Relaxed structures from a DFT study of an interstitial N2 molecule in amorphous InGaZnO4

They can include metastable forms and reference structures, such as a clean host or a free molecule. Learned potentials proposed many of the starting structures, and made any amorphous part.

A periodic cell (Ga24In24N2O96Zn24), relaxed in r2SCAN:
170
Lattice="12.9229 0 0 0 12.9229 0 0 0 12.9229" pbc="T T T"
Ga 11.19 2.001 0.021
O 5.787 0.738 0.096
O 9.668 2.998 0.08
O 8.46 8.312 0.089
Ga 6.879 4.975 0.243
Ga 12.729 10.87 0.297
O 1.55 4.015 0.649
In 3.779 0.488 0.69
O 8.643 5.458 0.735
O 10.786 0.256 0.838
O 11.396 9.747 0.751
O 6.253 10.462 0.782
Ga 9.547 7.011 0.973
Ga 3.324 4.17 1.215
In 6.649 8.397 1.158
O 4.585 8.144 1.317
O 3.368 11.126 1.333
O 7.997 0.026 1.476
Ga 0.154 0.794 1.663
O 12.059 2.381 1.677
O 6.805 3.707 1.71
O 0.271 11.863 1.71
Zn 6.555 1.268 1.847
Ga 1.773 6.984 1.845
O 2.043 0.929 1.91
In 12.777 4.421 1.929
In 9.115 3.817 1.999
Ga 5.134 11.107 2.049
O 3.175 5.844 2.187
Ga 9.602 0.213 2.263
N 9.053 10 2.261
O 10.365 7.436 2.534
Zn 11.247 9.116 2.539
O 4.987 12.881 2.478
N 8.085 10.397 2.587
Zn 2.075 11.854 2.572
O 2.188 8.581 2.697
O 3.597 3.286 2.824
O 0.339 6.339 2.798
O 7.168 7.384 2.832
O 10.913 4.47 2.943
Ga 4.012 8.491 2.998
O 9.476 1.836 3.238
O 4.954 10.013 3.49
O 10.363 12.04 3.503
O 12.841 0.882 3.642
Ga 6.677 3.743 3.633
O 6.486 1.878 3.753
In 2.021 2.189 3.778
Zn 3.782 5.025 3.834
In 11.444 2.482 3.858
O 0.477 3.575 3.875
O 8.385 4.422 3.919
Zn 11.016 6.241 3.872
O 12.215 9.78 4.04
Zn 1.254 9.387 4.218
Zn 5.038 0.634 4.342
O 5.634 5.032 4.33
Ga 6.303 6.768 4.276
O 1.586 11.298 4.29
O 4.56 7.513 4.431
In 12.355 11.969 4.471
Zn 0.929 6.321 4.726
O 3.21 0.958 4.826
Zn 8.151 1.414 4.777
Zn 9.222 11.399 4.898
O 7.99 9.961 5.025
Zn 5.995 10.248 5.094
O 2.693 5.524 5.378
O 10.276 7.753 5.448
O 12.15 5.732 5.475
Zn 9.217 4.072 5.628
O 1.53 8.013 5.565
O 5.104 12.073 5.622
Zn 11.391 9.33 5.731
Ga 8.558 8.388 5.768
O 11.009 2.985 5.866
Zn 12.845 3.942 5.938
O 7.114 7.244 5.855
Zn 3.381 7.375 5.92
O 8.211 12.752 5.942
O 7.785 2.833 6.031
In 2.698 12.229 5.954
O 10.894 11.469 6.089
O 1.716 3.009 6.305
O 0.581 12.797 6.381
Ga 2.865 4.368 6.8
Zn 10.921 6.375 6.837
O 2.467 10.425 6.914
Zn 6.51 12.053 6.943
O 5.875 9.892 7.018
Zn 1.23 9.002 7.244
O 4.535 3.755 7.286
O 9.659 4.914 7.399
O 12.305 9.554 7.419
O 8.642 8.659 7.608
In 0.967 1.598 7.719
Ga 7.65 2.25 7.715
O 4.103 7.767 7.697
Zn 4.091 9.925 7.689
In 9.43 12.471 7.687
O 2.899 0.602 7.849
In 12.393 11.663 7.763
O 6.267 1.032 7.943
In 6.52 8.089 7.853
In 10.83 2.887 8.149
O 12.779 3.572 8.057
O 9.262 1.534 8.254
In 4.414 1.957 8.318
O 2.288 5.385 8.254
O 12.003 0.901 8.489
O 11.274 7.177 8.506
Zn 5.728 4.629 8.628
O 6.831 6.202 8.707
In 10.381 9.113 8.679
O 7.621 11.812 8.667
Ga 8.476 5.237 8.799
O 7.486 3.633 8.925
Ga 2.957 6.996 8.916
O 10.563 11.247 8.893
O 1.439 8.067 9.011
Zn 0.789 4.651 9.274
O 4.051 10.86 9.383
O 0.823 11.733 9.487
Ga 12.69 7.523 9.602
Ga 6.473 0.005 9.733
In 2.859 12.55 9.824
O 4.676 3.538 9.986
O 6.29 8.743 9.957
O 4.732 0.775 10.072
O 1.49 1.482 10.053
O 10.315 3.721 10.073
Zn 8.088 10.649 10.214
O 8.931 5.986 10.419
O 9.053 8.985 10.352
O 11.9 8.984 10.424
In 12.552 0.442 10.489
O 12.814 5.938 10.525
O 3.767 6.489 10.483
Ga 5.171 10.07 10.591
Zn 0.372 10.259 10.58
O 7.394 1.203 10.774
In 8.759 2.702 11.038
O 1.867 4.311 10.955
Ga 3.703 4.702 10.971
In 7.624 7.476 11.014
O 6.377 11.442 10.986
O 10.561 1.112 11.242
In 10.756 5.387 11.338
In 5.593 2.222 11.555
O 11.936 11.637 11.686
O 7.005 3.76 11.807
O 3.998 9.294 11.792
O 2.911 12.312 11.93
In 1.71 2.43 11.961
In 10.301 9.158 12.017
O 8.981 11.202 11.984
Ga 10.267 12.417 12.126
Ga 0.847 5.429 12.19
O 1.176 9.998 12.345
O 0.059 1.317 12.496
O 6.291 6.711 12.526
O 10.757 7.123 12.482
In 4.027 7.202 12.498
Ga 2.898 10.556 12.556
O 3.64 2.418 12.693
O 4.262 4.995 12.72
O 12.166 4.657 12.754
Zn 7.166 12.007 12.826
O 1.794 6.869 12.896

A periodic cell (Ga24In24N2O96Zn24), relaxed in HSE06:
170
Lattice="12.9229 0 0 0 12.9229 0 0 0 12.9229" pbc="T T T"
Ga 11.19 1.985 0.027
O 5.778 0.748 0.096
O 9.663 2.964 0.109
O 8.457 8.304 0.089
Ga 6.918 4.976 0.246
Ga 12.733 10.863 0.278
O 1.54 4.017 0.647
In 3.778 0.484 0.674
O 8.68 5.448 0.73
O 11.391 9.752 0.73
O 10.796 0.244 0.84
O 6.251 10.444 0.796
Ga 9.559 7.012 0.965
Ga 3.304 4.193 1.22
In 6.647 8.383 1.153
O 4.591 8.122 1.308
O 3.361 11.118 1.327
O 8.01 0.02 1.469
Ga 0.151 0.783 1.659
O 12.069 2.371 1.67
O 6.834 3.73 1.711
O 0.283 11.859 1.678
O 2.041 0.922 1.902
Zn 6.556 1.236 1.851
In 12.781 4.401 1.927
Ga 1.766 6.976 1.851
In 9.129 3.813 2.005
Ga 5.117 11.089 2.047
O 3.169 5.848 2.199
Ga 9.611 0.206 2.262
N 9.044 9.979 2.279
O 10.391 7.426 2.517
Zn 11.251 9.12 2.524
O 4.975 12.866 2.464
N 8.088 10.401 2.585
Zn 2.067 11.851 2.565
O 2.194 8.567 2.7
O 3.581 3.296 2.815
O 0.345 6.311 2.805
O 7.158 7.381 2.824
O 10.928 4.447 2.937
Ga 4.017 8.468 2.989
O 9.493 1.82 3.242
O 4.948 9.994 3.484
O 10.358 12.022 3.493
O 12.816 0.856 3.626
Ga 6.694 3.741 3.623
O 6.485 1.877 3.743
In 2.029 2.177 3.744
Zn 3.796 5.027 3.841
Zn 11.056 6.225 3.844
In 11.452 2.468 3.856
O 0.481 3.535 3.867
O 8.405 4.392 3.92
O 12.219 9.778 4.03
Zn 1.26 9.392 4.213
Zn 5.024 0.626 4.33
O 5.654 5.029 4.316
Ga 6.308 6.769 4.277
O 1.568 11.31 4.289
O 4.559 7.492 4.421
In 12.341 11.959 4.462
Zn 0.936 6.323 4.745
O 3.192 0.956 4.822
Zn 8.151 1.422 4.776
Zn 9.228 11.409 4.911
O 7.992 9.971 5.028
Zn 5.991 10.255 5.096
O 2.697 5.512 5.389
O 12.153 5.726 5.476
O 10.274 7.774 5.46
Zn 9.228 4.045 5.641
O 1.535 8.021 5.567
O 5.122 12.077 5.614
Zn 11.408 9.335 5.731
O 7.117 7.264 5.847
Ga 8.559 8.405 5.772
O 11.015 2.972 5.86
Zn 12.829 3.926 5.946
Zn 3.385 7.372 5.918
O 7.782 2.828 6.037
In 2.666 12.247 5.956
O 8.229 12.761 5.955
O 10.914 11.483 6.077
O 1.693 3.017 6.35
O 0.581 12.813 6.402
Ga 2.85 4.367 6.817
Zn 10.909 6.382 6.829
O 2.487 10.441 6.895
Zn 6.517 12.078 6.94
O 5.875 9.885 7.022
Zn 1.24 9.026 7.244
O 4.511 3.745 7.308
O 9.663 4.911 7.413
O 12.317 9.582 7.417
O 8.642 8.671 7.611
In 0.961 1.597 7.741
Ga 7.648 2.258 7.722
O 4.083 7.774 7.702
Zn 4.095 9.933 7.701
In 9.422 12.489 7.696
In 12.385 11.679 7.762
O 2.899 0.616 7.864
In 6.533 8.101 7.855
O 6.265 1.044 7.952
O 12.755 3.564 8.086
O 9.268 1.547 8.24
In 10.822 2.896 8.178
In 4.415 1.955 8.33
O 2.281 5.394 8.263
O 12.006 0.902 8.509
O 11.281 7.209 8.485
Zn 5.722 4.629 8.627
O 6.825 6.208 8.675
In 10.377 9.121 8.676
O 7.622 11.835 8.676
Ga 8.46 5.244 8.794
O 7.474 3.647 8.91
Ga 2.945 7.005 8.92
O 10.55 11.247 8.86
O 1.429 8.072 9.011
Zn 0.779 4.662 9.275
O 4.043 10.856 9.401
O 0.825 11.743 9.481
Ga 12.681 7.536 9.598
Ga 6.475 0.014 9.746
In 2.862 12.553 9.827
O 4.669 3.544 10.002
O 6.298 8.737 9.966
O 4.735 0.778 10.072
O 1.492 1.477 10.064
O 10.293 3.719 10.105
Zn 8.095 10.663 10.216
O 8.928 6.002 10.406
O 9.056 8.994 10.352
O 11.893 8.995 10.417
In 12.563 0.445 10.495
O 12.8 5.951 10.521
O 3.744 6.491 10.49
Ga 5.177 10.067 10.593
Zn 0.376 10.262 10.565
O 7.388 1.227 10.769
O 1.848 4.313 10.962
Ga 3.683 4.703 10.973
In 7.633 7.485 11.022
O 6.38 11.44 10.985
In 8.757 2.7 11.081
O 10.568 1.109 11.253
In 10.752 5.397 11.33
In 5.588 2.227 11.558
O 11.947 11.648 11.678
O 7.007 3.75 11.821
O 4.009 9.291 11.799
O 2.931 12.302 11.925
In 1.707 2.437 11.959
In 10.3 9.154 12.008
O 8.995 11.207 11.979
Ga 10.281 12.413 12.128
Ga 0.834 5.438 12.19
O 1.182 10.002 12.328
O 0.062 1.329 12.486
O 6.307 6.695 12.525
O 10.743 7.131 12.458
In 4.023 7.196 12.494
Ga 2.903 10.55 12.549
O 3.627 2.404 12.678
O 4.229 5.003 12.718
O 12.156 4.688 12.762
Zn 7.169 11.984 12.838
O 1.786 6.864 12.907
